Relaxed surfaces of CaNb2O4 (Cmcm)

Miller indices refer to the conventional cell with roughly a = 3.4 Å, b = 9.8 Å, c = 10.5 Å. A slab's termination, or an adsorbate's site, needn't be the most stable one. Unless it was free, the lattice is the bulk crystal's, which may come from another functional.

A (001) slab with N added as an adsorbate (8 Ca, 1 N, 16 Nb and 32 O atoms), relaxed in r2SCAN with the first 36 atoms held:
57
Lattice="6.7162 0 0 0 9.7045 0 0 0 25.2657" pbc="T T F"
O 1.676 0.478 6.402
O 5.035 0.478 6.402
Ca 3.355 8.723 6.472
Ca 6.714 8.723 6.472
O 1.676 7.224 7.208
O 5.035 7.224 7.208
O 3.355 2.507 7.919
O 6.714 2.507 7.919
Nb 1.676 1.131 8.178
Nb 5.035 1.131 8.178
Nb 3.355 6.292 8.295
Nb 6.714 6.292 8.295
O 3.355 0.005 8.759
O 6.714 0.005 8.759
O 1.676 4.943 9.135
O 5.035 4.943 9.135
Nb 1.676 8.278 9.334
Nb 5.035 8.278 9.334
Nb 3.355 3.773 9.432
Nb 6.714 3.773 9.432
O 1.676 2.297 9.885
O 5.035 2.297 9.885
O 3.355 7.111 10.164
O 6.714 7.111 10.164
Ca 3.355 1.093 11.264
Ca 6.714 1.093 11.264
O 3.355 4.255 11.353
O 6.714 4.255 11.353
O 1.676 9.107 11.391
O 5.035 9.107 11.391
Ca 1.676 5.945 11.481
Ca 5.035 5.945 11.481
O 1.676 2.259 12.581
O 5.035 2.259 12.581
O 3.355 7.149 12.859
O 6.714 7.149 12.859
Nb 0.019 3.58 13.243
Nb 3.334 3.58 13.243
Nb 1.676 8.415 13.301
Nb 5.035 8.486 13.266
O 1.676 4.719 13.804
O 0.037 9.681 13.753
O 3.316 9.681 13.753
O 5.035 4.621 13.924
Nb 5.035 1.066 14.288
Nb 3.355 5.841 14.591
Nb 6.714 5.841 14.591
Nb 1.676 1 14.75
O 1.676 7.116 14.823
O 5.035 7.086 14.839
O 3.397 2.435 14.961
O 6.672 2.435 14.961
Ca 5.035 3.603 16.189
O 0.047 4.981 16.296
O 3.305 4.981 16.296
N 1.676 0.93 16.485
Ca 1.676 3.431 16.458

A (001) slab with N added as an adsorbate (8 Ca, 1 N, 16 Nb and 32 O atoms), relaxed in r2SCAN with the first 36 atoms held:
57
Lattice="6.7162 0 0 0 9.7045 0 0 0 25.2657" pbc="T T F"
O 1.676 0.478 6.402
O 5.035 0.478 6.402
Ca 3.355 8.723 6.472
Ca 6.714 8.723 6.472
O 1.676 7.224 7.208
O 5.035 7.224 7.208
O 3.355 2.507 7.919
O 6.714 2.507 7.919
Nb 1.676 1.131 8.178
Nb 5.035 1.131 8.178
Nb 3.355 6.292 8.295
Nb 6.714 6.292 8.295
O 3.355 0.005 8.759
O 6.714 0.005 8.759
O 1.676 4.943 9.135
O 5.035 4.943 9.135
Nb 1.676 8.278 9.334
Nb 5.035 8.278 9.334
Nb 3.355 3.773 9.432
Nb 6.714 3.773 9.432
O 1.676 2.297 9.885
O 5.035 2.297 9.885
O 3.355 7.111 10.164
O 6.714 7.111 10.164
Ca 3.355 1.093 11.264
Ca 6.714 1.093 11.264
O 3.355 4.255 11.353
O 6.714 4.255 11.353
O 1.676 9.107 11.391
O 5.035 9.107 11.391
Ca 1.676 5.945 11.481
Ca 5.035 5.945 11.481
O 1.676 2.259 12.581
O 5.035 2.259 12.581
O 3.355 7.149 12.859
O 6.714 7.149 12.859
O 6.714 0.411 13.279
Nb 3.355 3.41 13.376
Nb 6.714 3.356 13.375
Nb 1.607 8.676 13.363
Nb 5.104 8.676 13.363
O 3.355 0.096 13.74
O 1.573 4.734 13.944
O 5.138 4.734 13.944
Nb 1.641 1.414 14.443
Nb 5.07 1.414 14.443
Nb 3.355 5.89 14.463
Nb 6.714 6.791 14.933
O 1.918 7.282 14.88
O 4.793 7.282 14.88
N 6.714 8.716 15.034
O 3.355 2.411 15.465
O 6.714 2.441 15.46
Ca 1.63 3.971 16.202
Ca 5.081 3.971 16.202
O 3.355 5.31 16.273
O 6.714 5.51 16.367

A (001) slab (8 Ca, 16 Nb and 32 O atoms), relaxed in r2SCAN with the first 36 atoms held:
56
Lattice="6.7162 0 0 0 9.7045 0 0 0 25.2657" pbc="T T F"
O 1.676 0.478 6.402
O 5.035 0.478 6.402
Ca 3.355 8.723 6.472
Ca 6.714 8.723 6.472
O 1.676 7.224 7.208
O 5.035 7.224 7.208
O 3.355 2.507 7.919
O 6.714 2.507 7.919
Nb 1.676 1.131 8.178
Nb 5.035 1.131 8.178
Nb 3.355 6.292 8.295
Nb 6.714 6.292 8.295
O 3.355 0.005 8.759
O 6.714 0.005 8.759
O 1.676 4.943 9.135
O 5.035 4.943 9.135
Nb 1.676 8.278 9.334
Nb 5.035 8.278 9.334
Nb 3.355 3.773 9.432
Nb 6.714 3.773 9.432
O 1.676 2.297 9.885
O 5.035 2.297 9.885
O 3.355 7.111 10.164
O 6.714 7.111 10.164
Ca 3.355 1.093 11.264
Ca 6.714 1.093 11.264
O 3.355 4.255 11.353
O 6.714 4.255 11.353
O 1.676 9.107 11.391
O 5.035 9.107 11.391
Ca 1.676 5.945 11.481
Ca 5.035 5.945 11.481
O 1.676 2.259 12.581
O 5.035 2.259 12.581
O 3.355 7.149 12.859
O 6.714 7.149 12.859
Nb 3.356 3.626 13.273
Nb 6.713 3.626 13.273
Nb 1.676 8.461 13.267
Nb 5.035 8.461 13.268
O 1.676 4.66 13.912
O 5.035 4.659 13.915
O 3.356 9.663 13.873
O 6.714 9.663 13.873
Nb 1.676 1.03 14.332
Nb 5.035 1.03 14.332
Nb 3.356 5.877 14.611
Nb 6.713 5.877 14.611
O 1.676 7.123 14.857
O 5.035 7.125 14.859
O 3.355 2.407 14.977
O 6.714 2.407 14.977
Ca 1.676 3.592 16.234
Ca 5.035 3.594 16.235
O 3.355 5.04 16.333
O 6.714 5.04 16.333
